Relaxed surfaces of CeHf7O16 (P-1)

Miller indices refer to the conventional cell with roughly a = 8.6 Å, b = 8.6 Å, c = 9.6 Å, alpha = 110.4°, beta = 107.4°, gamma = 105.7°. A slab's termination, or an adsorbate's site, needn't be the most stable one. Unless it was free, the lattice is the bulk crystal's, which may come from another functional.

A (1-20) slab (6 Ce, 42 Hf and 96 O atoms), relaxed in r2SCAN:
144
Lattice="9.5545 0 0 -1.3188 14.9125 0 0 0 28.9774" pbc="T T F"
O 0.436 10.699 8.021
O 1.131 3.324 8.076
O 3.027 1.235 8.626
O 2.369 8.837 8.809
O 7.799 8.811 8.824
O 8.667 1.094 8.935
Hf 0.425 8.942 9.142
Hf 1.173 1.585 9.184
O 8.016 4.475 9.165
Hf 0.447 4.72 9.206
O 0.044 6.827 9.161
Hf -0.061 12.122 9.197
O 7.479 12.234 9.248
O 3.449 14.01 9.499
O 5.73 2.085 9.736
O -0.357 14.275 9.654
Ce 7.282 6.823 9.828
O 4.502 6.881 9.81
O 4.983 10.383 9.751
Hf 7.588 2.592 10.017
Hf 6.922 10.31 9.984
Hf 4.202 0.88 10.11
Hf 7.105 14.253 10.141
Ce 3.663 8.781 10.426
O -0.394 10.505 10.424
O 0.322 3.06 10.466
O 1.892 5.186 10.678
O 1.294 12.42 10.699
Hf 3.581 12.715 11.001
O 5.547 13.243 11.028
O 2.144 1.248 11.097
O 6.148 5.495 11.101
O 1.189 8.596 11.12
Hf 4.115 5.448 11.239
O 6.856 8.522 11.166
O 7.856 0.944 11.3
O 8.584 6.198 11.718
O 2.972 10.774 11.731
O 3.695 3.514 11.755
Hf 0.456 14.095 11.845
O 7.52 3.446 11.886
O 6.878 10.978 11.907
O 7.995 13.635 11.862
O 2.634 14.323 11.887
Hf 0.983 6.69 11.965
Hf 1.631 3.286 12.102
Hf 0.893 10.661 12.129
O 3.203 6.907 12.268
O 4.76 8.974 12.822
O 5.5 1.626 12.895
Hf 7.138 5.173 12.913
Hf 6.42 12.646 12.94
O 0.12 2.217 13.093
Hf 6.922 9.254 13.137
O -0.621 9.639 13.125
O 0.497 12.36 13.134
O 4.31 12.479 13.101
Hf 7.641 1.78 13.16
O 1.128 4.95 13.18
O 4.976 5.191 13.27
O 6.599 7.226 13.708
O 5.998 14.643 13.739
O 0.381 14.79 13.729
O 0.787 7.402 13.81
Hf 3.806 10.518 13.834
O 2.557 2.755 13.86
Hf 4.537 3.163 13.857
O 1.822 10.012 13.896
Hf 4.434 7.198 14.037
Ce 3.621 14.649 13.983
O 6.711 3.471 14.291
O 5.994 10.817 14.285
O 8.297 5.423 14.692
O 7.58 12.769 14.686
Hf 0.303 9.042 14.94
Ce 1.115 1.591 14.994
Hf 0.93 5.722 15.144
O 2.915 6.228 15.081
Hf 0.199 13.077 15.12
O 2.179 13.485 15.117
O 4.355 1.45 15.248
O 8.293 1.597 15.238
O 3.949 8.838 15.167
O 7.691 9.014 15.269
O -0.24 11.049 15.708
O 4.239 3.88 15.843
Hf 7.369 6.985 15.84
O 3.608 11.29 15.798
Hf 6.65 14.459 15.818
O 0.427 3.761 15.877
O 5.357 6.601 15.852
O 4.616 14.023 15.884
Hf 7.871 3.594 16.037
Hf 7.153 11.066 16.065
O -0.764 14.614 16.082
O -0.024 7.266 16.155
O 1.533 9.333 16.71
Hf 3.843 5.579 16.848
Hf 3.105 12.953 16.875
Hf 3.753 9.55 17.012
O 2.102 1.917 17.091
Hf 4.28 2.144 17.132
O 6.296 2.605 17.116
O 7.413 5.262 17.07
O 6.771 12.794 17.091
O 1.764 5.465 17.246
O 1.041 12.726 17.223
O 5.707 10.042 17.26
O 7.754 0.383 17.677
Hf 0.621 10.792 17.738
O 7.435 7.717 17.811
O 3.911 0.079 17.881
O 8.744 2.997 17.95
O 3.547 7.644 17.857
O 8.143 10.745 17.876
Hf 1.155 3.525 17.977
O 3.442 3.819 18.279
O 2.844 11.054 18.299
O 4.414 13.18 18.511
O 5.13 5.735 18.553
Ce 1.073 7.459 18.552
Hf 7.185 1.987 18.836
Hf 1.853 0.447 18.867
Hf 7.369 5.93 18.993
Hf 6.703 13.648 18.961
Ce 7.008 9.417 19.149
O -0.246 5.857 19.226
O 0.234 9.359 19.167
O -0.993 14.155 19.241
O 5.093 1.965 19.324
O 1.287 2.229 19.478
O 6.812 4.006 19.729
Hf 4.797 4.118 19.78
Hf 4.311 7.298 19.836
O 4.692 9.413 19.816
Hf 4.289 11.52 19.772
O 6.275 11.765 19.813
Hf 3.563 14.655 19.793
O 6.943 0.233 20.043
O 2.367 7.403 20.168
O 6.492 7.429 20.153
O 3.028 0.093 20.351
O 3.605 12.916 20.901
O 4.301 5.54 20.956

A (01-1) slab (4 Ce, 28 Hf and 64 O atoms), relaxed in r2SCAN:
96
Lattice="8.5835 0 0 -3.3939 8.9813 0 0 0 29.1006" pbc="T T F"
O 6.898 0.933 7.755
O 1.004 5.493 7.79
O 2.385 1.726 8.014
Ce 0.011 1.895 8.146
O -1.265 3.946 8.093
O 4.745 6.285 8.053
O 1.455 8.251 8.216
Hf 5.363 4.368 8.444
Hf -0.514 8.777 8.44
Hf 2.61 6.363 8.493
O -2.594 8.835 8.702
O 3.302 4.394 8.773
O 4.969 2.474 9.101
O -1.02 6.948 9.149
Hf -0.109 5.138 9.398
Hf 5.841 0.659 9.516
O 0.908 3.263 9.823
Hf 2.962 2.729 9.869
Hf 5.566 7.265 9.905
O 3.509 7.756 9.912
O 3.504 0.6 10.108
O 6.029 5.16 10.097
O 7.561 1.56 10.175
O 1.621 6.041 10.233
O 4.051 3.657 11.405
O -1.991 8.11 11.481
O 5.423 0.107 11.634
O -0.567 4.57 11.61
O 2.006 1.967 11.738
Hf -0.074 2.468 11.719
Hf 2.541 7.024 11.789
O 4.631 6.501 11.866
Hf 3.173 0.03 12.138
Hf 5.831 4.564 12.105
O 6.522 2.686 12.486
O 0.526 7.193 12.519
O 8.184 0.751 12.83
O 2.153 5.343 12.93
Ce 2.936 3.368 13.34
Hf 5.498 7.853 13.299
O -1.913 5.925 13.526
Hf 6.176 0.983 13.562
O 4.052 1.308 13.564
Hf 0.117 5.424 13.554
O 3.297 7.909 13.638
O 0.561 3.348 13.74
O 4.844 4.25 13.907
O -1.336 8.765 13.912
O 7.133 1.772 15.189
O 0.953 6.287 15.194
O 5.237 7.189 15.36
O 5.139 0.248 15.537
Hf 3.015 0.573 15.539
O 2.5 2.628 15.463
Hf 5.681 5.113 15.546
O -0.874 4.612 15.574
Hf 0.299 2.685 15.802
Ce 2.861 7.17 15.761
O 3.644 5.194 16.171
O 1.007 0.805 16.271
O 5.271 3.345 16.582
O -0.724 7.851 16.615
Hf 6.018 1.526 16.963
Hf -0.034 5.973 16.995
O 1.166 4.036 17.234
Hf 3.256 3.513 17.312
Hf -2.713 8.069 17.381
O 3.791 8.571 17.362
O 3.768 1.449 17.467
O -2.219 5.968 17.491
O -0.796 2.427 17.619
O 1.746 6.88 17.696
O 4.176 4.496 18.867
O -1.764 8.977 18.926
O 5.688 0.956 18.992
O -0.232 5.377 19.003
O 2.288 2.781 19.188
Hf 0.232 3.272 19.196
Hf 2.835 7.808 19.231
O 4.889 7.275 19.278
Hf 3.35 0.898 19.585
Hf 5.906 5.399 19.702
O 6.817 3.589 19.951
O 0.829 8.063 20
O 2.496 6.144 20.328
O -0.192 1.702 20.398
Hf 3.188 4.174 20.608
Hf 6.311 1.76 20.66
Hf 0.435 6.17 20.656
O 4.343 2.286 20.885
O 1.052 4.253 21.047
O -1.521 6.591 21.008
Ce -2.797 8.642 20.955
O 3.412 8.811 21.087
O 2.293 0.623 21.346
O 4.793 5.044 21.31

A (100) slab (4 Ce, 28 Hf and 64 O atoms), relaxed in r2SCAN:
96
Lattice="8.6116 0 0 -3.359 8.9446 0 0 0 29.1636" pbc="T T F"
O 4.009 3.268 7.826
O -1.954 7.747 7.835
O -0.893 4.094 8.01
Ce -0.204 2.041 8.129
O 1.841 8.49 8.056
O 1.965 1.516 8.211
O 4.459 6.045 8.243
Hf 5.596 4.144 8.515
Hf 2.456 6.573 8.462
Hf -0.314 8.574 8.519
O 6.313 2.183 8.825
O 0.392 6.63 8.826
O 1.957 4.69 9.049
O 7.922 0.191 9.121
Hf 2.892 2.898 9.452
Hf 5.568 7.377 9.465
O 3.936 1.009 9.941
Hf 0.003 4.968 9.93
O -2.063 5.496 9.928
Hf 5.973 0.535 9.951
O 0.454 2.892 10.061
O 3.061 7.351 10.136
O 4.626 3.823 10.27
O -1.321 8.272 10.261
O 7.044 1.363 11.5
O 1.057 5.829 11.488
O 2.393 2.321 11.594
O 5.139 6.892 11.65
Hf 2.958 0.264 11.834
O -0.932 4.268 11.849
Hf 5.624 4.808 11.797
O 1.699 8.744 11.882
Hf 0.166 2.292 12.111
Hf 2.816 6.839 12.142
O 3.659 5.053 12.481
O 0.978 0.495 12.594
O 5.293 3.004 12.869
O -0.782 7.447 12.877
Hf 5.949 1.143 13.345
Hf -0.072 5.585 13.312
O 3.735 8.147 13.53
Ce 3.17 3.274 13.582
O 0.926 3.634 13.594
Hf -2.755 7.703 13.626
O 3.711 1.034 13.75
O 6.317 5.584 13.754
O 7.704 2.003 13.943
O 1.717 6.422 13.868
O -1.766 8.608 15.22
O 4.221 4.189 15.295
O 5.586 0.632 15.413
O -0.379 5.027 15.41
Hf 0.082 2.908 15.537
O 2.204 2.464 15.634
O 5.012 6.977 15.569
Ce 2.769 7.337 15.581
Hf 3.349 0.524 15.819
Hf 6.01 5.026 15.852
O 6.72 3.163 16.286
O 0.645 7.606 16.295
O -0.292 1.171 16.569
O 2.279 5.558 16.682
Hf 3.122 3.772 17.022
Hf -2.84 8.319 17.053
Hf 6.339 1.402 17.33
O 4.239 1.866 17.281
O -1.742 6.343 17.314
Hf 0.314 5.803 17.366
O 0.799 3.718 17.514
O 3.546 8.29 17.569
O 2.253 0.303 17.664
O 4.881 4.782 17.676
O 7.259 2.339 18.903
O 1.312 6.788 18.894
O 2.877 3.26 19.028
O 5.484 7.719 19.102
O 5.361 0.657 19.223
Hf 3.324 1.131 19.213
O -0.611 5.115 19.235
Hf 5.935 5.643 19.234
Hf 0.371 3.234 19.699
Hf 3.046 7.713 19.712
O 1.376 1.476 20.043
O 3.982 5.92 20.114
O 5.546 3.981 20.338
O -0.375 8.428 20.339
Hf 6.252 2.037 20.645
Hf 0.343 6.466 20.649
Hf 3.483 4.037 20.702
O 1.479 4.566 20.92
O 7.332 0.15 20.953
Ce -2.469 8.57 21.034
O 4.097 2.121 21.107
O -1.78 6.517 21.154
O -0.72 2.864 21.328
O 1.929 7.342 21.337

A (2-10) slab (6 Ce, 42 Hf and 96 O atoms), relaxed in r2SCAN:
144
Lattice="9.5545 0 0 -0.8954 14.7199 0 0 0 28.4022" pbc="T T F"
O 8.839 7.797 7.74
O 3.363 8.561 7.744
O 4.466 4.676 7.857
O 5.978 7.151 7.894
Hf 1.195 8.259 8.041
O 0.881 10.146 8.314
O 2.051 6.406 8.516
Hf 4.153 6.558 8.477
O 6.5 10.031 8.459
O 7.162 3.017 8.623
Hf 7.333 8.068 8.921
Hf 4.453 9.863 8.894
Hf 5.059 3.17 8.956
Ce 7.706 0.988 9.648
O 1.048 1.059 9.732
O 5.541 1.203 9.814
O -0.254 12.069 9.82
O 0.444 4.556 9.887
O 4.901 8.312 9.941
Hf 7.258 11.478 9.867
O 1.013 8.208 10.016
O 2.883 10.555 10.011
O 5.193 11.528 10.036
O 3.329 3.076 10.076
Hf 7.889 4.422 10.055
O 7.089 13.648 10.138
O 7.613 6.426 10.22
Hf 0.826 10.343 10.305
O 5.783 4.233 10.382
O 3.755 5.997 10.4
O 8.175 9.709 10.452
O 3.148 13.655 10.535
Hf 1.353 2.853 10.627
Hf 1.605 6.252 10.558
Ce 0.956 13.867 10.562
O 8.685 2.563 10.748
Hf 3.743 11.813 11.505
Hf 4.88 0.487 11.764
Hf 4.232 4.364 11.771
O 1.637 11.901 11.819
O 7.213 0.837 11.923
O 2.149 4.509 11.934
Hf 4.573 7.862 11.912
O 7.239 11.66 11.893
O 0.063 6.548 12.038
O 2.576 7.465 11.999
O 7.781 4.436 12.078
O 6.65 8.238 12.065
O 2.829 0.485 12.156
O -0.468 14.05 12.233
O 4.265 9.917 12.299
O 4.804 2.486 12.359
O 0.406 9.777 12.407
O 4.945 13.383 12.396
Hf 7.104 13.663 12.419
O 5.374 5.985 12.502
Hf 7.629 6.482 12.503
O 0.899 2.353 12.578
Hf 7.861 9.816 12.654
Hf 8.297 2.538 12.869
Ce 1.125 7.867 13.521
Hf 1.459 0.513 13.731
O 3.451 11.854 13.786
O 3.883 4.239 13.898
O 8.396 8.044 13.89
Hf 1.209 11.435 13.859
O 4.944 0.493 13.964
O 8.905 0.78 14.042
Hf 1.681 3.909 14.003
O 4.384 8.009 13.998
O 6.386 10.18 14.098
O 6.832 2.766 14.247
O 8.778 11.153 14.155
O 9.224 3.739 14.304
O 1.671 5.91 14.404
Hf 4.374 10.01 14.399
O 6.705 13.139 14.361
O 1.111 13.425 14.438
Hf 4.846 2.484 14.543
O 7.214 5.875 14.512
O 2.172 9.679 14.504
O 2.604 2.064 14.616
Hf 4.596 13.405 14.671
Ce 4.93 6.051 14.881
Hf 7.312 11.38 15.534
Hf 7.749 4.102 15.748
O 5.156 11.566 15.824
Hf 7.98 7.436 15.899
O 0.681 7.933 15.9
Hf 8.505 0.255 15.984
O 1.11 0.536 16.006
O 5.649 4.141 15.996
O 1.251 11.433 16.043
O 1.79 4.001 16.103
O 3.226 13.434 16.247
O 5.627 14.588 16.169
O 8.96 5.681 16.337
O 7.828 9.482 16.325
O 3.479 6.454 16.403
O 5.992 7.371 16.365
O 8.371 2.258 16.51
Hf 1.482 6.056 16.49
O 3.906 9.409 16.469
O 8.397 13.082 16.479
O 4.418 2.017 16.583
Hf 1.823 9.554 16.631
Hf 1.175 13.432 16.638
Hf 2.312 2.105 16.897
O 6.924 11.355 17.654
Ce 5.099 0.051 17.84
Hf 4.45 7.667 17.844
Hf 4.702 11.065 17.775
O 2.907 0.263 17.868
O 7.434 4.209 17.95
O 2.3 7.921 18.002
O 0.272 9.686 18.02
Hf 5.229 3.575 18.097
O 7.997 7.492 18.182
O 8.521 0.271 18.264
Hf 7.721 9.496 18.347
O 2.726 10.843 18.327
O 0.862 2.39 18.366
O 3.172 3.363 18.391
O 5.042 5.71 18.386
Hf 8.351 2.44 18.535
O 1.154 5.607 18.461
O 5.611 9.362 18.515
O 6.309 1.85 18.582
O 0.514 12.715 18.588
O 5.007 12.859 18.67
Ce 7.904 12.931 18.754
Hf 0.996 10.748 19.447
Hf 1.602 4.055 19.508
Hf 8.276 5.851 19.482
O 8.447 10.901 19.78
O 9.109 3.887 19.943
Hf 1.902 7.36 19.926
O 4.004 7.512 19.886
O 5.174 3.773 20.088
Hf 4.86 5.659 20.361
O 0.077 6.767 20.508
O 1.589 9.243 20.545
O 2.692 5.357 20.659
O 6.771 6.121 20.663

A (101) slab (6 Ce, 42 Hf and 96 O atoms), relaxed in r2SCAN:
144
Lattice="8.6116 0 0 -1.0755 14.614 0 0 0 30.367" pbc="T T F"
O 6.251 1.653 8.122
O 5.655 8.939 8.11
O 3.464 6.567 8.325
O 5.381 12.63 8.461
O 2.837 14.115 8.474
O 6.106 5.395 8.616
Hf 5.067 10.65 8.929
Hf 5.729 3.385 8.962
O 3.671 3.739 9.01
Hf 5.184 7.136 9.04
O 2.952 10.943 9.073
Hf 4.721 14.441 9.051
Hf 2.637 5.517 9.774
Hf 2.084 12.83 9.791
O 0.527 5.239 10.104
O -0.114 12.677 10.123
Ce 2.807 1.988 10.175
O 4.277 9.021 10.23
O 4.942 1.708 10.265
O 1.909 7.454 10.316
O 0.215 9.429 10.444
Hf 2.289 9.494 10.442
O 6.25 10.698 10.538
O 6.863 3.361 10.606
O 0.636 1.86 10.66
O 4.29 6.008 10.748
O 3.815 13.241 10.694
O 1.367 14.564 10.671
O 6.969 0.094 10.92
Ce -0.174 7.218 10.954
O 6.252 7.514 11.033
Hf -0.673 14.404 11.157
O 2.267 3.887 11.32
Hf -0.495 11.098 11.438
O 1.737 11.293 11.357
Hf 0.085 3.73 11.498
Hf 5.265 9.37 11.999
Hf 5.821 2.12 12.063
O 7.486 5.487 12.379
O 2.882 9.184 12.434
O 6.986 12.826 12.353
Hf 4.884 13.224 12.397
O 3.534 1.861 12.511
Hf 5.381 5.943 12.458
O 5.034 3.901 12.583
O 4.486 11.17 12.584
O 7.166 9.663 12.693
O 7.7 2.415 12.889
O 0.792 7.235 12.943
O 0.174 14.536 12.959
O 5.533 0.461 13.292
O 3.392 5.764 13.282
O 2.88 13.095 13.261
Hf 3.012 3.717 13.361
O 4.931 7.808 13.402
Hf 2.485 11.079 13.401
O 0.881 4.139 13.491
O 0.341 11.488 13.454
Hf 3.121 0.243 13.764
Hf 2.643 7.562 13.829
Hf -0.238 5.887 14.281
Hf -0.811 13.211 14.32
O 2.021 2.141 14.648
O 6.072 5.694 14.626
O 5.616 12.951 14.553
Hf -0.041 2.534 14.749
O 1.638 9.432 14.707
Ce -0.588 9.733 14.752
O 8.272 0.456 15.013
O 7.615 7.617 15.041
O 4.001 3.677 15.155
O 1.547 6.394 15.212
O 3.469 11.071 15.18
O 1.004 13.614 15.187
O 6.545 2.454 15.326
O 5.888 9.616 15.354
Ce 6.136 0.339 15.615
Hf 5.589 7.538 15.618
O 3.91 0.64 15.66
O 8.088 4.378 15.742
O 3.527 7.931 15.719
O 7.468 11.734 15.814
Hf 5.284 11.474 16.047
Hf 5.786 4.184 16.086
Hf 2.905 2.509 16.538
Hf 2.427 9.829 16.603
O 4.667 5.932 16.876
O 4.132 13.197 16.913
O 0.618 2.263 16.965
Hf 2.536 6.354 17.006
Hf 1.987 13.607 16.966
O 2.156 4.307 17.085
O 0.015 9.611 17.075
O 1.593 11.59 17.106
O 4.757 2.836 17.424
O 4.299 10.15 17.408
O 6.46 7.657 17.478
O 6.994 0.408 17.674
O 0.514 6.171 17.784
O -0.013 13.515 17.783
O 2.666 0.887 17.933
Hf 0.167 4.128 17.909
O 2.015 8.21 17.856
O 6.674 4.585 17.988
Hf -0.411 11.461 17.97
O 6.098 11.859 18.014
Hf -0.273 7.951 18.304
Hf 0.283 0.701 18.368
Hf 5.463 6.341 18.869
Hf 4.968 13.587 18.93
O 3.281 6.184 19.047
O 2.736 13.392 19.01
Hf 5.146 10.281 19.21
O 7.908 2.558 19.334
Ce 5.722 2.853 19.413
O 7.191 9.978 19.447
O 1.258 4.064 19.619
O 4.912 8.211 19.707
O 3.106 10.121 19.696
O 0.658 11.445 19.673
O 7.297 6.711 19.761
O 6.834 13.988 19.829
Hf 3.26 0.578 19.925
O 5.334 0.642 19.923
O 1.272 1.05 20.137
O 3.639 2.617 20.051
O 0.606 8.363 20.102
Ce 2.741 8.083 20.192
O 4.587 12.008 20.244
O 5.021 4.832 20.263
Hf 2.911 4.555 20.593
Hf 2.389 11.855 20.576
Hf 0.364 2.935 21.327
Hf -0.248 10.245 21.316
O 1.521 13.743 21.294
O 1.877 6.332 21.357
Hf -0.181 6.687 21.405
Hf -0.594 14.035 21.438
O 8.054 4.676 21.751
O 1.636 10.57 21.893
O 7.703 12.055 21.906
O 2.084 3.505 22.042
O 7.909 8.418 22.245
O 8.504 1.133 22.257

A (10-2) slab (6 Ce, 42 Hf and 96 O atoms), relaxed in r2SCAN with the first 52 atoms held:
144
Lattice="8.6116 0 0 0.6856 14.955 0 0 0 28.5189" pbc="T T F"
O 4.531 3.489 11.84
O 4.876 10.967 11.835
O 3.912 0.998 12.245
O 4.267 8.576 12.234
O 0.93 6.81 12.501
O 1.451 14.197 12.453
Hf 2.812 2.788 12.711
O 0.547 3.272 12.774
Hf 3.139 10.309 12.778
O 0.799 10.695 12.849
Ce 3.179 6.803 12.869
Hf 3.57 14.289 12.915
O 5.272 5.958 13.069
O 5.509 13.439 13.092
O 6.308 2.018 13.302
O 6.758 9.492 13.279
Ce 8.402 1.173 13.501
Hf 8.696 8.641 13.455
O 2.856 12.236 13.521
O 2.422 4.704 13.597
Hf 9.127 12.622 13.593
Hf 8.768 5.188 13.66
O 2.039 1.166 13.869
O 2.204 8.734 13.917
O 7.668 6.978 14.125
O 7.999 14.355 14.136
O 7.05 4.487 14.53
O 7.39 11.964 14.535
O 3.91 2.838 14.709
O 4.252 10.304 14.701
Hf 5.934 6.281 14.972
Hf 6.236 13.737 14.983
O 4.03 14.165 15.041
O 3.711 6.675 15.122
Hf 6.369 10.314 15.139
Hf 5.977 2.858 15.179
O 8.327 9.45 15.317
O 7.923 2.056 15.412
O 1.375 12.899 15.403
O 0.97 5.505 15.498
Hf 3.32 12.097 15.636
Hf 2.928 4.641 15.676
O 5.587 8.28 15.693
O 5.267 0.79 15.774
Hf 3.061 1.218 15.832
Hf 3.363 8.674 15.843
O 5.045 4.651 16.114
O 5.387 12.117 16.106
O 1.907 2.991 16.28
O 2.248 10.468 16.284
O 1.298 0.6 16.679
O 1.629 7.977 16.69
O 5.742 1.913 7.311
O 6.016 9.156 7.447
O 3.688 7.159 8.058
O 3.897 14.798 8.094
O 3.57 11.218 8.339
Ce 6.164 14.905 8.307
O 3.169 3.656 8.407
Hf 5.153 3.255 8.56
O 7.625 6.889 8.607
Hf 5.716 7.455 8.609
Hf 5.512 10.654 8.578
O 8.112 14.32 8.576
O 0.505 2.457 8.824
Ce 2.491 9.158 8.828
O 0.635 9.981 8.863
O 5.229 5.301 9.023
Hf 2.259 1.651 9.073
O 5.468 12.754 9.091
Hf 2.853 5.638 9.166
Hf 3.211 13.197 9.249
O 4.467 1.683 9.609
O 4.82 9.118 9.646
O 1.695 7.362 9.703
O 2.061 14.916 9.763
O 0.983 5.002 9.878
O 1.356 12.496 9.911
O 6.501 3.284 10.191
O 6.833 10.789 10.208
Hf 8.464 6.785 10.393
Hf 8.86 14.266 10.45
Hf 8.669 3.307 10.575
O 6.196 7.202 10.681
Hf 8.999 10.818 10.682
O 6.632 14.642 10.691
O 2.006 2.471 10.884
O 3.634 5.822 10.94
O 2.299 10.038 10.904
O 3.945 13.429 11.057
O 7.859 1.295 11.24
Hf 5.629 5.123 11.207
Hf 5.93 12.649 11.227
O 8.216 8.763 11.323
Hf 5.66 1.654 11.427
Hf 6.023 9.187 11.456
O 7.674 5.141 11.577
O 8.025 12.613 11.62
O 7.096 6.225 16.989
O 7.257 13.8 17.023
Hf 0.519 9.775 17.101
Hf 0.156 2.354 17.168
O 6.911 10.267 17.249
O 6.487 2.732 17.321
Ce 0.86 13.784 17.296
Hf 0.569 6.301 17.353
O 2.989 13.009 17.53
O 2.541 5.517 17.553
O 3.785 1.519 17.719
O 4.042 9.066 17.727
O 8.586 4.262 17.938
Hf 5.712 0.708 18.025
O 8.884 11.678 17.971
Ce 6.098 8.18 18.083
Hf 6.24 4.642 18.243
Hf 6.557 12.171 18.265
O 8.4 8.153 18.383
O 7.891 0.791 18.455
O 5.097 6.368 18.797
O 5.446 13.954 18.765
O 1.358 2.332 18.948
O 4.403 4.016 18.899
O 1.69 9.816 18.944
O 4.769 11.536 18.947
Hf 3.237 5.726 19.39
Hf 3.595 13.259 19.393
Hf 3.53 2.315 19.551
O 1.007 6.139 19.567
Hf 3.79 9.866 19.56
O 1.379 13.627 19.655
O 5.296 1.527 19.782
O 5.546 9.059 19.895
Hf 0.431 3.985 20.009
O 7.145 4.6 19.993
Hf 0.748 11.463 20.017
O 7.478 12.142 20.003
Hf 0.631 0.796 20.062
Hf 1.009 8.252 20.051
O 2.605 0.377 20.177
O 2.95 7.834 20.183
O 2.485 4.138 20.49
O 2.816 11.621 20.475
O 9.025 9.771 21.12
O 0.108 2.311 21.152
